Relaxed structures: Cmcm VB(010) on Fm-3m CaF2(110)

9 cells of VB(010) on 4 of CaF2(110), with [102] along [1-1-2]; the film is strained by +5.0% and −1.6% in the plane and −0.3% along its normal. The learned potential PET-MAD placed the film on the substrate, for up to three pairs of terminations. DFT then relaxed up to 6 Å on each side of the interface, with the rest of the substrate held and the rest of the film rigid, and the same atoms of each slab alone.

The interface (54 B, 40 Ca, 80 F and 54 V atoms), relaxed in r2SCAN+rVV10:
228
Lattice="3.8374 5.4269 0 -11.5121 5.4269 0 0 0 43.2" pbc="T T F"
F 0.003 1.426 6.744
F -7.672 6.853 6.744
F -3.835 6.853 6.744
F 0.003 6.853 6.744
F -7.671 4 6.752
F -3.834 4 6.752
F 0.003 4 6.752
F -7.671 9.427 6.752
Ca -5.753 2.713 6.931
Ca -1.916 2.713 6.931
Ca -9.591 8.14 6.931
Ca -5.753 8.14 6.931
Ca 0.001 0 8.603
Ca -7.673 5.427 8.603
Ca -3.836 5.427 8.603
Ca 0.001 5.427 8.603
F -1.917 1.349 8.706
F -5.754 4.078 8.708
F -1.916 4.078 8.708
F 1.921 4.078 8.708
F -9.591 6.775 8.706
F -5.754 6.775 8.706
F -1.917 6.775 8.706
F -5.754 9.505 8.708
F 0.001 1.355 10.589
Ca -5.755 2.713 10.625
Ca -1.918 2.713 10.625
Ca 1.919 2.713 10.625
F -7.674 4.071 10.59
F -3.836 4.071 10.59
F 0.001 4.071 10.59
F -7.673 6.782 10.589
F -3.836 6.782 10.589
F 0.001 6.782 10.589
Ca -5.755 8.14 10.625
F -7.674 9.498 10.59
Ca 0 0 12.519
F -1.919 1.357 12.519
F -5.756 4.07 12.519
F -1.919 4.07 12.519
F 1.919 4.07 12.519
Ca -7.675 5.427 12.519
Ca -3.837 5.427 12.519
Ca 0 5.427 12.519
F -9.593 6.784 12.519
F -5.756 6.784 12.519
F -1.919 6.784 12.519
F -5.756 9.497 12.519
F 0 1.357 14.438
Ca -5.756 2.713 14.438
Ca -1.919 2.713 14.438
Ca 1.919 2.713 14.438
F -7.675 4.07 14.438
F -3.837 4.07 14.438
F 0 4.07 14.438
F -7.675 6.784 14.438
F -3.837 6.784 14.438
F 0 6.784 14.438
Ca -5.756 8.14 14.438
F -7.675 9.497 14.438
Ca 0 0 16.357
F -1.919 1.357 16.357
F -5.756 4.07 16.357
F -1.919 4.07 16.357
F 1.919 4.07 16.357
Ca -7.675 5.427 16.357
Ca -3.837 5.427 16.357
Ca 0 5.427 16.357
F -9.593 6.784 16.357
F -5.756 6.784 16.357
F -1.919 6.784 16.357
F -5.756 9.497 16.357
F 0 1.357 18.275
Ca -5.756 2.713 18.275
Ca -1.919 2.713 18.275
Ca 1.919 2.713 18.275
F -7.675 4.07 18.275
F -3.837 4.07 18.275
F 0 4.07 18.275
F -7.675 6.784 18.275
F -3.837 6.784 18.275
F 0 6.784 18.275
Ca -5.756 8.14 18.275
F -7.675 9.497 18.275
F -1.951 1.322 20.231
F -5.784 4.05 20.183
F -1.961 4.026 20.182
F 1.957 4.102 20.212
Ca -3.852 5.387 20.174
Ca -0.05 5.399 20.189
Ca -11.472 5.455 20.188
Ca -7.648 5.46 20.167
F -9.533 6.83 20.174
F -5.727 6.808 20.184
F -1.946 6.764 20.188
F -5.744 9.523 20.203
F 0.198 1.436 21.992
F -3.913 3.968 22.031
F -0.134 3.985 22.006
F -7.593 6.882 22.026
Ca 2.001 2.902 22.136
F -7.631 4.116 22.09
F -3.891 6.748 22.095
Ca -1.991 8.059 22.143
Ca -1.981 2.442 22.222
F -0.182 6.703 22.185
Ca -5.695 8.237 22.159
F -7.552 9.582 22.22
F 1.923 5.622 23.288
Ca -0.284 5.099 23.915
Ca -4.038 5.259 23.91
Ca -7.482 5.593 23.919
Ca -11.193 5.803 23.937
F -5.878 3.943 24.108
F -9.359 4.431 24.124
F -2.155 6.409 24.13
F -5.643 6.91 24.109
F -2.555 3.547 24.209
F -9.011 7.278 24.178
F -0.024 2.725 24.278
V -2.939 3.247 26.24
V -8.59 7.608 26.236
V -0.012 2.721 26.291
V -5.987 3.913 26.258
V -9.06 4.462 26.286
V -2.465 6.394 26.284
V -5.54 6.942 26.255
V 3.338 5.071 26.51
V 0.482 5.788 26.513
B -4.235 5.137 26.775
B -7.292 5.719 26.771
B -1.255 4.543 26.897
B -10.276 6.316 26.889
B -0.832 7.573 26.942
B -3.844 8.141 26.903
B -6.858 8.71 26.939
B -1.675 1.531 26.966
B 1.658 3.902 26.965
B 1.478 2.395 27.91
B -1.496 3.036 27.915
B -4.477 3.646 27.858
B -7.49 4.224 27.858
B -4.037 6.632 27.856
B -7.052 7.211 27.854
B -1.091 6.055 27.962
B -6.6 10.228 27.96
B 1.911 5.429 28.054
V -2.783 4.829 28.542
V -5.764 5.429 28.514
V -8.746 6.028 28.539
V -0.201 1.206 28.601
V -3.207 1.821 28.607
V 0.185 4.225 28.603
V -2.354 7.859 28.577
V -5.337 8.424 28.576
V -8.322 9.036 28.605
V 1.488 2.407 30.247
V -1.504 3.024 30.249
V -4.49 3.63 30.227
V -7.471 4.224 30.221
V -1.081 6.037 30.25
V -4.057 6.633 30.221
V -7.038 7.228 30.226
V -6.61 10.247 30.248
V 1.911 5.429 30.269
B -0.221 1.207 30.909
B -3.205 1.81 30.909
B 0.205 4.222 30.909
B -2.779 4.825 30.909
B -5.764 5.428 30.909
B -8.748 6.031 30.909
B -2.353 7.84 30.909
B -5.337 8.443 30.909
B -8.322 9.046 30.909
B -0.009 2.716 31.911
B -2.993 3.318 31.911
B -5.978 3.921 31.911
B -8.963 4.524 31.911
B 3.402 5.128 31.911
B 0.418 5.731 31.911
B -2.567 6.333 31.911
B -5.552 6.936 31.911
B -8.536 7.539 31.911
V -1.714 1.51 32.571
V 1.697 3.921 32.571
V -1.287 4.524 32.571
V -4.272 5.127 32.571
V -7.256 5.73 32.571
V -10.241 6.333 32.571
V -0.861 7.539 32.571
V -3.845 8.142 32.571
V -6.83 8.745 32.571
V -0.007 2.714 34.214
V -2.992 3.317 34.214
V -5.976 3.92 34.214
V -8.961 4.522 34.214
V 3.404 5.125 34.214
V 0.419 5.729 34.214
V -2.566 6.332 34.214
V -5.55 6.934 34.214
V -8.535 7.537 34.214
B -1.713 1.508 34.883
B 1.698 3.92 34.883
B -1.287 4.523 34.883
B -4.272 5.126 34.883
B -7.256 5.729 34.883
B -10.241 6.332 34.883
B -0.861 7.538 34.883
B -3.845 8.141 34.883
B -6.83 8.744 34.883
B 1.485 2.41 35.896
B -1.5 3.013 35.896
B -4.484 3.616 35.896
B -7.469 4.219 35.896
B 1.911 5.425 35.896
B -1.073 6.028 35.896
B -4.058 6.631 35.896
B -7.043 7.234 35.896
B -6.616 10.249 35.896
V -0.221 1.206 36.437
V -3.206 1.809 36.437
V 0.205 4.221 36.437
V -2.779 4.824 36.437
V -5.764 5.427 36.437
V -8.749 6.03 36.437
V -2.353 7.839 36.437
V -5.338 8.442 36.437
V -8.322 9.045 36.437

The strained slab of Cmcm VB(010) alone (54 B and 54 V atoms), relaxed in r2SCAN+rVV10:
108
Lattice="3.8374 5.4269 0 -11.5121 5.4269 0 0 0 24" pbc="T T F"
V -0.007 2.717 6.922
V -2.992 3.321 6.922
V -5.976 3.924 6.922
V -8.961 4.526 6.922
V 3.404 5.128 6.922
V 0.419 5.731 6.922
V -2.566 6.333 6.922
V -5.55 6.936 6.922
V -8.536 7.541 6.922
B -1.713 1.511 7.501
B 1.698 3.922 7.502
B -1.287 4.526 7.502
B -4.271 5.128 7.503
B -7.256 5.732 7.502
B -10.241 6.335 7.502
B -0.86 7.54 7.501
B -3.845 8.143 7.502
B -6.829 8.746 7.502
B 1.485 2.415 8.507
B -1.5 3.018 8.506
B -4.484 3.621 8.506
B -7.469 4.224 8.506
B 1.911 5.43 8.506
B -1.074 6.033 8.506
B -4.058 6.636 8.507
B -7.043 7.239 8.505
B -6.616 10.254 8.506
V -0.221 1.209 9.167
V -3.205 1.812 9.166
V 0.206 4.224 9.167
V -2.779 4.827 9.167
V -5.764 5.43 9.167
V -8.748 6.033 9.167
V -2.353 7.842 9.166
V -5.337 8.445 9.167
V -8.322 9.048 9.167
V 1.485 2.416 10.832
V -1.5 3.018 10.831
V -4.484 3.621 10.832
V -7.469 4.224 10.831
V 1.911 5.43 10.832
V -1.073 6.033 10.831
V -4.058 6.636 10.832
V -7.043 7.239 10.831
V -6.616 10.254 10.832
B -0.22 1.209 11.501
B -3.205 1.812 11.501
B 0.206 4.224 11.501
B -2.779 4.827 11.501
B -5.763 5.43 11.501
B -8.748 6.033 11.501
B -2.352 7.842 11.501
B -5.337 8.445 11.501
B -8.321 9.048 11.501
B -0.008 2.717 12.503
B -2.993 3.32 12.503
B -5.977 3.923 12.503
B -8.962 4.526 12.503
B 3.403 5.129 12.503
B 0.418 5.732 12.503
B -2.566 6.335 12.503
B -5.551 6.938 12.503
B -8.536 7.541 12.503
V -1.713 1.511 13.163
V 1.698 3.923 13.163
V -1.287 4.526 13.163
V -4.271 5.129 13.163
V -7.256 5.732 13.163
V -10.24 6.335 13.163
V -0.86 7.541 13.163
V -3.845 8.144 13.163
V -6.829 8.747 13.163
V -0.007 2.715 14.806
V -2.991 3.318 14.806
V -5.976 3.921 14.806
V -8.96 4.524 14.806
V 3.404 5.127 14.806
V 0.42 5.73 14.806
V -2.565 6.333 14.806
V -5.55 6.936 14.806
V -8.534 7.539 14.806
B -1.713 1.51 15.476
B 1.698 3.922 15.476
B -1.286 4.525 15.476
B -4.271 5.128 15.476
B -7.256 5.731 15.476
B -10.24 6.334 15.476
B -0.86 7.54 15.476
B -3.845 8.143 15.476
B -6.829 8.746 15.476
B 1.485 2.412 16.488
B -1.499 3.015 16.488
B -4.484 3.618 16.488
B -7.468 4.221 16.488
B 1.912 5.427 16.488
B -1.073 6.03 16.488
B -4.058 6.633 16.488
B -7.042 7.236 16.488
B -6.616 10.251 16.488
V -0.221 1.208 17.029
V -3.205 1.811 17.029
V 0.206 4.223 17.029
V -2.779 4.826 17.029
V -5.763 5.428 17.029
V -8.748 6.032 17.029
V -2.352 7.841 17.029
V -5.337 8.444 17.029
V -8.322 9.046 17.029

The interface (54 B, 40 Ca, 80 F and 54 V atoms), relaxed in r2SCAN+rVV10:
228
Lattice="3.8374 5.4269 0 -11.5121 5.4269 0 0 0 44.8" pbc="T T F"
F 0.003 1.426 7.208
F -7.671 4 7.215
F -3.834 4 7.215
F 0.003 4 7.215
F -7.672 6.853 7.208
F -3.835 6.853 7.208
F 0.003 6.853 7.208
F -7.671 9.427 7.215
Ca -5.753 2.713 7.395
Ca -1.916 2.713 7.395
Ca -9.591 8.14 7.395
Ca -5.753 8.14 7.395
Ca 0.001 0 9.066
Ca -7.673 5.427 9.066
Ca -3.836 5.427 9.066
Ca 0.001 5.427 9.066
F -1.917 1.349 9.17
F -5.754 4.078 9.171
F -1.916 4.078 9.171
F 1.921 4.078 9.171
F -9.591 6.775 9.17
F -5.754 6.775 9.17
F -1.917 6.775 9.17
F -5.754 9.505 9.171
F 0.001 1.355 11.053
Ca -5.755 2.713 11.089
Ca -1.918 2.713 11.089
Ca 1.919 2.713 11.089
F -7.674 4.071 11.054
F -3.836 4.071 11.054
F 0.001 4.071 11.054
F -7.673 6.782 11.053
F -3.836 6.782 11.053
F 0.001 6.782 11.053
Ca -5.755 8.14 11.089
F -7.674 9.498 11.054
Ca 0 0 12.983
F -1.919 1.357 12.983
F -5.756 4.07 12.983
F -1.919 4.07 12.983
F 1.919 4.07 12.983
Ca -7.675 5.427 12.983
Ca -3.837 5.427 12.983
Ca 0 5.427 12.983
F -9.593 6.784 12.983
F -5.756 6.784 12.983
F -1.919 6.784 12.983
F -5.756 9.497 12.983
F 0 1.357 14.902
Ca -5.756 2.713 14.902
Ca -1.919 2.713 14.902
Ca 1.919 2.713 14.902
F -7.675 4.07 14.902
F -3.837 4.07 14.902
F 0 4.07 14.902
F -7.675 6.784 14.902
F -3.837 6.784 14.902
F 0 6.784 14.902
Ca -5.756 8.14 14.902
F -7.675 9.497 14.902
Ca 0 0 16.821
F -1.919 1.357 16.821
F -5.756 4.07 16.821
F -1.919 4.07 16.821
F 1.919 4.07 16.821
Ca -7.675 5.427 16.821
Ca -3.837 5.427 16.821
Ca 0 5.427 16.821
F -9.593 6.784 16.821
F -5.756 6.784 16.821
F -1.919 6.784 16.821
F -5.756 9.497 16.821
F 0 1.357 18.739
Ca -5.756 2.713 18.739
Ca -1.919 2.713 18.739
Ca 1.919 2.713 18.739
F -7.675 4.07 18.739
F -3.837 4.07 18.739
F 0 4.07 18.739
F -7.675 6.784 18.739
F -3.837 6.784 18.739
F 0 6.784 18.739
Ca -5.756 8.14 18.739
F -7.675 9.497 18.739
F 1.913 4.045 20.64
F -5.754 4.074 20.636
Ca -7.673 5.414 20.621
Ca -3.833 5.431 20.634
Ca 3.809 5.416 20.641
F -9.603 6.762 20.632
F -5.765 6.781 20.64
F -1.913 6.776 20.638
F -1.916 1.354 20.653
F -1.864 4.064 20.688
Ca 0.013 5.436 20.651
F -5.814 9.493 20.68
F 0.014 1.361 22.522
F -7.701 4.066 22.506
F -3.815 4.074 22.518
F -7.697 6.783 22.505
F -3.853 6.803 22.51
F 0.004 6.813 22.53
Ca -9.598 8.063 22.548
Ca -5.763 2.732 22.588
Ca -1.899 2.731 22.637
Ca -5.781 8.141 22.621
F 0.148 4.088 22.664
F -7.832 9.506 22.658
Ca -7.682 5.417 24.336
Ca -3.851 5.448 24.33
F -1.895 1.243 24.388
F -5.764 4.148 24.366
F -1.896 4.164 24.427
Ca -11.464 5.485 24.42
Ca -0.052 5.524 24.402
F -5.788 6.732 24.401
F -1.939 6.768 24.397
F -5.78 9.581 24.4
F -9.603 6.792 24.465
F 1.912 4.163 25.206
B 0.18 2.903 27.209
B -2.813 3.522 27.223
B -5.759 4.132 27.221
V 1.911 4.124 27.154
B -8.715 4.732 27.227
B 3.64 5.337 27.241
B 0.586 5.936 27.206
B -2.381 6.519 27.221
B -5.318 7.122 27.224
B -8.276 7.72 27.178
V -1.524 1.693 27.616
V -4.508 2.316 27.648
V -10.005 6.556 27.618
V -6.601 8.948 27.632
V -1.089 4.709 27.66
V -4.062 5.322 27.717
V -7.023 5.926 27.689
V -3.629 8.339 27.653
V 0.204 2.916 29.358
V -2.788 3.519 29.388
V -5.765 4.117 29.394
V -8.741 4.716 29.382
V 3.617 5.321 29.361
V 0.623 5.939 29.355
V -2.358 6.53 29.389
V -5.334 7.133 29.392
V -8.315 7.727 29.353
B -1.499 1.704 29.975
B -4.486 2.306 29.995
B 1.91 4.118 30.014
B -1.07 4.718 29.988
B -4.059 5.323 30.016
B -7.045 5.93 30.004
B -10.03 6.531 29.974
B -3.633 8.339 30.002
B -6.621 8.945 29.982
B 1.699 2.614 31.018
B -1.28 3.207 31.02
B -4.271 3.812 31.042
B -7.259 4.421 31.04
B -10.248 5.029 31.019
B 2.122 5.622 31.02
B -0.855 6.224 31.029
B -3.846 6.832 31.042
B -6.838 7.441 31.028
V -0.009 1.405 31.687
V -2.988 1.999 31.697
V 0.421 4.417 31.699
V -2.558 5.016 31.701
V -5.552 5.627 31.708
V -8.542 6.237 31.697
V -2.141 8.036 31.708
V -5.134 8.646 31.7
V -8.111 9.246 31.699
V 1.697 2.611 33.334
V -1.288 3.213 33.334
V -4.272 3.816 33.334
V -7.257 4.419 33.334
V -10.242 5.022 33.334
V 2.123 5.625 33.334
V -0.861 6.228 33.334
V -3.846 6.831 33.334
V -6.831 7.434 33.334
B -0.009 1.404 34.002
B -2.993 2.007 34.002
B 0.418 4.419 34.002
B -2.567 5.022 34.002
B -5.551 5.625 34.002
B -8.536 6.228 34.002
B -2.14 8.037 34.002
B -5.125 8.64 34.002
B -8.11 9.243 34.002
B 0.204 2.911 35.032
B -2.78 3.514 35.032
B -5.765 4.117 35.032
B -8.749 4.72 35.032
B 3.615 5.323 35.032
B 0.631 5.926 35.032
B -2.354 6.529 35.032
B -5.338 7.132 35.032
B -8.323 7.735 35.032
V -1.5 1.705 35.646
V -4.485 2.308 35.646
V 1.911 4.117 35.646
V -1.074 4.72 35.646
V -4.059 5.323 35.646
V -7.043 5.926 35.646
V -10.028 6.529 35.646
V -3.632 8.338 35.646
V -6.617 8.941 35.646
V 0.205 2.913 37.413
V -2.78 3.516 37.413
V -5.764 4.119 37.413
V -8.749 4.722 37.413
V 3.616 5.325 37.413
V 0.631 5.928 37.413
V -2.353 6.531 37.413
V -5.338 7.134 37.413
V -8.323 7.737 37.413
B -1.499 1.704 37.741
B -4.483 2.307 37.741
B 1.912 4.116 37.741
B -1.072 4.719 37.741
B -4.057 5.322 37.741
B -7.042 5.925 37.741
B -10.026 6.528 37.741
B -3.631 8.337 37.741
B -6.615 8.94 37.741

The strained slab of Cmcm VB(010) alone (54 B and 54 V atoms), relaxed in r2SCAN+rVV10:
108
Lattice="3.8374 5.4269 0 -11.5121 5.4269 0 0 0 24" pbc="T T F"
B 0.194 2.891 6.699
B -2.791 3.494 6.699
B -5.776 4.097 6.699
B -8.76 4.7 6.699
B 3.605 5.303 6.699
B 0.62 5.906 6.699
B -2.364 6.509 6.699
B -5.349 7.112 6.699
B -8.334 7.715 6.699
V -1.512 1.686 7.121
V -4.497 2.289 7.121
V 1.899 4.098 7.121
V -1.086 4.701 7.121
V -4.071 5.304 7.121
V -7.055 5.907 7.121
V -10.04 6.51 7.121
V -3.644 8.319 7.121
V -6.629 8.922 7.121
V 0.193 2.891 8.86
V -2.792 3.494 8.86
V -5.777 4.097 8.86
V -8.761 4.7 8.86
V 3.603 5.303 8.86
V 0.619 5.906 8.86
V -2.366 6.509 8.86
V -5.35 7.112 8.86
V -8.335 7.715 8.86
B -1.513 1.686 9.474
B -4.497 2.288 9.474
B 1.898 4.097 9.474
B -1.087 4.7 9.474
B -4.071 5.303 9.474
B -7.056 5.906 9.474
B -10.04 6.509 9.474
B -3.645 8.318 9.474
B -6.629 8.921 9.475
B 1.685 2.59 10.514
B -1.3 3.193 10.513
B -4.284 3.796 10.513
B -7.269 4.399 10.513
B -10.254 5.002 10.513
B 2.111 5.605 10.513
B -0.873 6.208 10.513
B -3.858 6.811 10.513
B -6.843 7.414 10.513
V -0.021 1.384 11.183
V -3.005 1.987 11.183
V 0.406 4.399 11.183
V -2.579 5.002 11.183
V -5.563 5.605 11.183
V -8.548 6.208 11.183
V -2.152 8.017 11.183
V -5.137 8.62 11.183
V -8.122 9.223 11.183
V 1.685 2.591 12.817
V -1.3 3.193 12.817
V -4.285 3.796 12.817
V -7.269 4.399 12.817
V -10.254 5.002 12.817
V 2.111 5.605 12.817
V -0.873 6.208 12.817
V -3.858 6.811 12.817
V -6.843 7.414 12.817
B -0.021 1.384 13.486
B -3.005 1.987 13.486
B 0.406 4.399 13.486
B -2.579 5.002 13.486
B -5.564 5.605 13.486
B -8.548 6.208 13.486
B -2.152 8.017 13.486
B -5.137 8.62 13.486
B -8.122 9.223 13.486
B 0.192 2.891 14.516
B -2.792 3.494 14.516
B -5.777 4.097 14.516
B -8.761 4.7 14.516
B 3.603 5.303 14.516
B 0.619 5.906 14.516
B -2.366 6.509 14.516
B -5.35 7.112 14.516
B -8.335 7.715 14.516
V -1.512 1.685 15.129
V -4.497 2.288 15.129
V 1.899 4.097 15.129
V -1.086 4.7 15.129
V -4.071 5.303 15.129
V -7.055 5.906 15.129
V -10.04 6.509 15.129
V -3.644 8.318 15.129
V -6.629 8.921 15.129
V 0.193 2.893 16.897
V -2.792 3.496 16.897
V -5.776 4.099 16.897
V -8.761 4.702 16.897
V 3.604 5.305 16.897
V 0.619 5.908 16.897
V -2.365 6.511 16.897
V -5.35 7.114 16.897
V -8.335 7.717 16.897
B -1.511 1.684 17.225
B -4.495 2.287 17.225
B 1.9 4.096 17.225
B -1.084 4.699 17.225
B -4.069 5.302 17.225
B -7.054 5.905 17.225
B -10.038 6.508 17.225
B -3.643 8.317 17.225
B -6.627 8.92 17.225
